Relaxed surfaces of GeSeIn2 (I-42d)

Miller indices refer to the conventional cell with roughly a = 6.1 Å, c = 12.4 Å. A slab's termination, or an adsorbate's site, needn't be the most stable one. Unless it was free, the lattice is the bulk crystal's, which may come from another functional.

A (110) slab (6 Ge, 12 In and 6 Se atoms), relaxed in r2SCAN+rVV10:
24
Lattice="7.5855 0 0 -2.6453 7.1093 0 0 0 25.3494" pbc="T T F"
Ge -1.207 3.32 6.698
Se 3.775 0.09 7.292
In -1.072 5.774 7.676
In 4.075 2.744 7.829
In -0.082 2.793 9.087
Se 7.535 0.038 9.359
Ge 2.343 3.642 9.527
In 2.301 6.24 9.523
Se 6.155 3.605 11.449
Ge 3.733 0.077 11.621
In 3.547 2.671 11.628
In -1.373 6.336 11.675
Ge 7.526 0.077 13.729
In -0.246 2.671 13.721
In 2.419 6.336 13.674
Se 2.363 3.605 13.901
Ge 6.136 3.642 15.823
In -1.492 6.24 15.827
Se 3.742 0.038 15.99
In 3.71 2.793 16.262
In 0.282 2.744 17.521
In 2.72 5.774 17.673
Se -0.018 0.09 18.057
Ge 2.585 3.32 18.651

A (102) slab (10 Ge, 20 In and 10 Se atoms), relaxed in r2SCAN+rVV10:
40
Lattice="6.1215 0 0 0 17.4672 0 0 0 23.2619" pbc="T T F"
Ge 3.321 6.537 6.686
Ge 3.267 10.985 6.685
Se 3.037 2.152 7.328
Se 3.029 15.317 7.281
In 2.036 8.786 7.474
In 1.918 4.583 7.718
In 1.763 12.873 7.716
In 1.703 17.429 7.99
In 4.409 10.969 9.103
In 4.291 6.612 9.189
Se 6.046 8.739 9.32
Ge 5.967 13.04 9.436
Se 6.001 4.375 9.472
In 4.571 15.22 9.488
Ge 5.87 17.464 9.635
In 4.445 2.157 9.657
Ge 2.981 6.594 11.457
Se 2.943 10.962 11.547
In 1.578 4.405 11.631
In 1.407 8.678 11.594
In 1.25 13.138 11.631
In 1.407 0.132 11.668
Se 2.943 15.315 11.715
Ge 2.981 2.216 11.805
In 4.445 6.653 13.605
Ge 5.87 8.813 13.627
Se 6.001 4.435 13.79
In 4.571 11.057 13.774
Ge 5.967 13.237 13.826
Se 6.046 0.071 13.942
In 4.291 2.197 14.073
In 4.409 15.308 14.158
In 1.703 8.848 15.272
In 1.918 4.226 15.544
In 1.763 13.404 15.546
In 2.036 0.024 15.788
Se 3.037 6.658 15.934
Se 3.029 10.96 15.98
Ge 3.321 2.273 16.575
Ge 3.267 15.292 16.577

A (211) slab (8 Ge, 16 In and 8 Se atoms), relaxed in r2SCAN+rVV10 with the first 13 atoms held:
32
Lattice="7.5855 0 0 0.1752 11.5089 0 0 0 24.585" pbc="T T F"
In 0.185 7.304 10.236
Se 1.323 2.48 10.512
In 6.341 3.339 10.963
Se 0.175 9.881 11.181
In 5.193 10.811 11.457
Ge 6.438 5.773 11.849
In 3.978 6.561 12.067
Ge 5.115 1.666 12.518
In 2.655 2.382 12.91
Se 3.968 9.067 13.186
In 1.4 9.926 13.636
Se 2.645 4.959 13.855
In 7.663 5.89 14.131
Ge 7.591 10.554 6.965
Se 6.775 8.267 7.824
In 5.475 0.557 7.982
Se 5.325 3.212 8.386
In 4.286 8.422 8.645
Ge 3.765 10.849 9.25
In 1.236 11.412 9.225
In 3.084 4.119 9.372
Ge 2.698 6.656 9.734
Ge 1.385 0.856 14.644
In 6.507 1.676 14.749
Ge 7.597 8.305 15.168
In 5.083 8.936 15.801
Se 6.656 4.119 15.86
In 3.244 1.882 16.244
In 4.075 4.77 16.318
Se 5.183 0.078 16.546
In 1.922 7.755 16.78
Ge 4.213 7.135 17.727

A (001) slab (6 Ge, 12 In and 6 Se atoms), relaxed in r2SCAN+rVV10:
24
Lattice="6.1215 0 0 0 6.1215 0 0 0 33.0275" pbc="T T F"
Ge 5.767 0.351 8.403
In 1.456 4.685 8.416
Se 3.225 2.924 8.852
In 1.34 1.435 10.264
In 4.829 4.695 10.27
Se 3.081 0.004 11.837
Ge 0.032 3.073 11.822
In 4.602 1.699 13.384
In 1.583 4.43 13.398
Se 0.031 0.005 14.924
Ge 3.095 3.061 14.986
In 1.669 1.53 16.514
In 4.523 4.591 16.514
Ge 3.095 0 18.041
Se 0.031 3.056 18.104
In 4.602 1.362 19.643
In 1.583 4.752 19.63
Se 3.081 3.057 21.191
Ge 0.032 6.11 21.206
In 1.34 1.625 22.763
In 4.829 4.487 22.758
Se 3.225 0.137 24.175
Ge 5.767 2.709 24.624
In 1.456 4.498 24.611
